Relaxed structures from a DFT study of the gas-phase ligand exchange Si(CH3)3(N(CH3)2) + Zn(C2H5)2 → Si(CH2CH3)(CH3)2(N(CH3)2) + Zn(C2H5)(CH3)

They can include metastable forms and fragments. Learned potentials proposed many of the starting structures.

A free molecule (6 C, 17 H, 1 N and 1 Si atoms, singlet), relaxed in ωB97X-D3(BJ):
25
pbc="F F F"
C 2.365 -0.794 0.864
H 1.803 -1.741 0.847
H 2.837 -0.685 -0.126
H 3.174 -0.896 1.606
C 1.442 0.39 1.173
H 1.007 0.29 2.183
H 2.02 1.332 1.201
Si 0.07 0.631 -0.083
C 0.801 1.072 -1.749
H 1.361 0.229 -2.183
H 1.499 1.917 -1.63
H 0.032 1.383 -2.472
C -1.021 2.046 0.494
H -1.841 2.23 -0.22
H -0.447 2.981 0.594
H -1.473 1.825 1.474
N -0.808 -0.858 -0.236
C -1.305 -1.512 0.959
H -0.64 -1.318 1.813
H -2.324 -1.175 1.241
H -1.349 -2.608 0.816
C -1.633 -1.124 -1.398
H -1.696 -2.211 -1.59
H -1.204 -0.655 -2.295
H -2.672 -0.749 -1.282

The products' complex (9 C, 25 H, 1 N, 1 Si and 1 Zn atoms, singlet), relaxed in ωB97X-D3(BJ):
37
pbc="F F F"
C 0.415 -2.28 1.068
H 1.301 -1.785 1.485
H 0.759 -3.144 0.474
H -0.202 -2.669 1.901
N -0.332 -1.355 0.211
C -1.465 -2.041 -0.422
H -2.155 -2.469 0.328
H -2.027 -1.344 -1.058
H -1.104 -2.855 -1.069
Si -0.788 0.202 0.939
C -2.427 0.025 1.827
H -2.65 0.939 2.401
H -3.263 -0.147 1.132
H -2.401 -0.814 2.542
C 0.508 0.723 2.173
H 1.515 0.748 1.733
H 0.271 1.736 2.535
H 0.524 0.056 3.049
C 0.099 -1.131 -3.124
H -0.886 -0.633 -3.145
H 0.648 -0.798 -4.021
H -0.089 -2.212 -3.251
Zn 1.112 -0.734 -1.471
C 2.79 -0.115 -0.599
H 2.877 -0.449 0.451
H 3.622 -0.622 -1.123
C 3.022 1.403 -0.676
H 2.983 1.768 -1.716
H 2.255 1.971 -0.119
H 4.001 1.713 -0.265
C -0.943 1.444 -0.453
H -1.582 1.023 -1.247
H 0.05 1.593 -0.913
C -1.5 2.797 0.013
H -1.56 3.519 -0.816
H -2.513 2.692 0.433
H -0.866 3.247 0.794

The reactants' complex (9 C, 25 H, 1 N, 1 Si and 1 Zn atoms, singlet), relaxed in ωB97X-D3(BJ):
37
pbc="F F F"
C 0.423 -1.587 1.726
H 0.754 -1.589 2.781
H -0.416 -2.292 1.622
H 1.244 -1.96 1.099
N 0.016 -0.245 1.288
C -1.074 0.26 2.128
H -1.928 -0.437 2.093
H -0.77 0.365 3.187
H -1.42 1.233 1.76
Si 1.395 0.852 1.048
C 2.203 0.395 -0.571
H 3.143 0.961 -0.683
H 2.448 -0.676 -0.628
H 1.565 0.645 -1.433
C 2.618 0.639 2.448
H 3.424 1.385 2.357
H 3.085 -0.358 2.447
H 2.138 0.789 3.429
C 0.792 2.614 1.019
H 1.632 3.27 0.738
H 0.434 2.941 2.008
H -0.013 2.762 0.286
Zn -0.839 -0.471 -0.824
C -0.436 -2.348 -1.333
H -0.954 -3.047 -0.648
H 0.641 -2.552 -1.183
C -0.821 -2.682 -2.783
H -1.899 -2.531 -2.963
H -0.592 -3.727 -3.064
H -0.292 -2.035 -3.504
C -1.665 1.273 -1.308
H -2.093 1.781 -0.424
H -0.874 1.955 -1.676
C -2.749 1.137 -2.391
H -3.583 0.498 -2.054
H -2.351 0.671 -3.308
H -3.189 2.107 -2.688
